Relaxed structures: Pm-3m LaZn(110) on Pm-3m NdZn(110)

1 cell of LaZn(110) on 1 of NdZn(110), with [001] along [001]; the film is strained by −2.3% and −2.3% in the plane and +2.5% along its normal. The learned potential PET-MAD placed the film on the substrate, for up to three pairs of terminations. DFT then relaxed up to 6 Å on each side of the interface, with the rest of the substrate held and the rest of the film rigid, and the same atoms of each slab alone.

The slab of Pm-3m NdZn(110) alone (5 Nd and 5 Zn atoms), relaxed in r2SCAN+rVV10:
10
Lattice="3.6519 0 0 0 5.1646 0 0 0 24" pbc="T T F"
Nd 0.001 5.149 6.594
Zn 1.83 2.565 6.877
Zn 1.833 0.005 9.14
Nd 3.651 2.583 9.437
Nd 0 0 12.018
Zn 1.826 2.582 12.018
Zn 1.826 0.005 14.631
Nd 0.001 2.586 14.557
Zn 1.826 2.582 17.042
Nd 0 0 17.088

The strained slab of Pm-3m LaZn(110) alone (5 La and 5 Zn atoms), relaxed in r2SCAN+rVV10:
10
Lattice="3.6519 0 0 0 5.1646 0 0 0 24" pbc="T T F"
La 3.64 2.502 6.637
Zn 1.813 5.082 6.876
Zn 1.813 2.529 9.15
La 3.639 5.107 9.415
La 3.639 2.518 11.995
Zn 1.813 5.1 11.995
La 3.638 5.1 14.575
Zn 1.819 2.524 14.844
Zn 1.817 5.083 17.148
La 3.639 2.502 17.395
